Relaxed structures: P6/mmm YSi2(10-11) on P63/mmc MoS2(0001)

2 cells of YSi2(10-11) on 5 of MoS2(0001), with [11-2-3] along [1-100]; the film is strained by +4.5% and −3.3% in the plane and −0.6% along its normal. The learned potential PET-MAD placed the film on the substrate, for up to three pairs of terminations. DFT then relaxed up to 6 Å on each side of the interface, with the rest of the substrate held and the rest of the film rigid, and the same atoms of each slab alone.

The interface (20 Mo, 40 S, 20 Si and 10 Y atoms), relaxed in r2SCAN+rVV10:
90
Lattice="0 5.4989 0 -7.9369 -2.7494 0 0 0 50.4" pbc="T T F"
S -6.351 -1.832 7.375
S -4.763 0.918 7.375
S -1.589 0.918 7.375
S -3.176 3.667 7.375
S -0.001 3.667 7.375
Mo -4.764 -0.916 8.931
Mo -6.352 1.833 8.931
Mo -3.177 1.833 8.931
Mo -0.002 1.833 8.931
Mo -1.59 4.583 8.931
S -6.352 -1.831 10.486
S -4.764 0.918 10.486
S -1.589 0.918 10.486
S -3.177 3.668 10.486
S -0.002 3.668 10.486
S -4.762 -0.916 13.536
S -6.349 1.833 13.536
S -3.175 1.833 13.536
S 0 1.833 13.536
S -1.587 4.582 13.536
Mo -6.349 -1.833 15.092
Mo -4.762 0.916 15.092
Mo -1.587 0.916 15.092
Mo -3.175 3.666 15.092
Mo 0 3.666 15.092
S -4.762 -0.916 16.648
S -6.349 1.833 16.648
S -3.175 1.833 16.648
S 0 1.833 16.648
S -1.587 4.582 16.648
S -6.349 -1.833 19.738
S -4.762 0.916 19.738
S -1.587 0.916 19.738
S -3.175 3.666 19.738
S 0 3.666 19.738
Mo -4.762 -0.916 21.293
Mo -6.349 1.833 21.293
Mo -3.175 1.833 21.293
Mo 0 1.833 21.293
Mo -1.587 4.582 21.293
S -6.349 -1.833 22.849
S -4.762 0.916 22.849
S -1.587 0.916 22.849
S -3.175 3.666 22.849
S 0 3.666 22.849
S -4.79 -0.891 25.893
S -6.364 1.833 25.916
S -3.199 1.837 25.895
S -0.019 1.843 25.883
S -1.597 4.587 25.89
Mo -6.373 -1.82 27.442
Mo -1.602 0.924 27.442
Mo -3.199 3.683 27.43
Mo -4.774 0.928 27.475
Mo -0.022 3.663 27.46
S -4.781 -0.91 29.007
S -0.019 1.826 28.977
S -3.17 1.869 29.004
S -1.622 4.572 29.025
S -6.374 1.849 29.063
Si -7.744 -0.764 31.719
Si -3.783 0.553 31.724
Y -6.556 1.894 32.158
Y -2.616 3.279 32.156
Si -1.441 0.486 32.436
Si -5.425 -0.916 32.476
Si -4.774 3.326 34.329
Si -0.808 4.711 34.299
Y -7.57 -0.786 34.788
Y -3.599 0.589 34.781
Si -6.486 1.965 35.105
Si -2.507 3.341 35.094
Si -5.711 0.668 36.897
Si -1.743 2.043 36.897
Y -4.59 3.416 37.323
Y -0.622 4.791 37.323
Si -7.438 -0.709 37.751
Si -3.469 0.666 37.751
Si -6.74 -2.11 39.498
Si -2.772 -0.736 39.498
Y -5.652 0.651 39.913
Y -1.683 2.025 39.913
Si -4.485 3.378 40.329
Si -0.516 4.753 40.329
Si -7.889 0.725 42.253
Si -3.92 2.099 42.253
Y -6.725 -2.033 42.405
Y -2.756 -0.659 42.405
Si -5.618 0.661 43.086
Si -1.65 2.035 43.086

The strained slab of P6/mmm YSi2(10-11) alone (20 Si and 10 Y atoms), relaxed in r2SCAN+rVV10:
30
Lattice="0 5.4989 0 -7.9369 -2.7494 0 0 0 25.6" pbc="T T F"
Si -7.818 -0.845 7.06
Si -3.85 0.53 7.061
Y -6.679 1.851 7.749
Y -2.71 3.226 7.749
Si -5.49 -0.952 7.903
Si -1.522 0.423 7.903
Si -4.908 3.301 9.805
Si -0.94 4.675 9.805
Y -7.7 -0.83 10.234
Y -3.731 0.545 10.234
Si -6.608 1.924 10.607
Si -2.639 3.299 10.607
Si -5.868 0.586 12.376
Si -1.899 1.961 12.376
Y -4.746 3.334 12.802
Y -0.778 4.709 12.802
Si -7.594 -0.791 13.229
Si -3.626 0.583 13.229
Si -6.896 -2.192 14.977
Si -2.928 -0.818 14.977
Y -5.808 0.568 15.391
Y -1.84 1.943 15.391
Si -4.641 3.296 15.807
Si -0.673 4.671 15.807
Si -4.076 2.017 17.731
Si -0.108 3.392 17.731
Y -6.881 -2.116 17.883
Y -2.913 -0.741 17.883
Si -5.774 0.578 18.564
Si -1.806 1.953 18.564
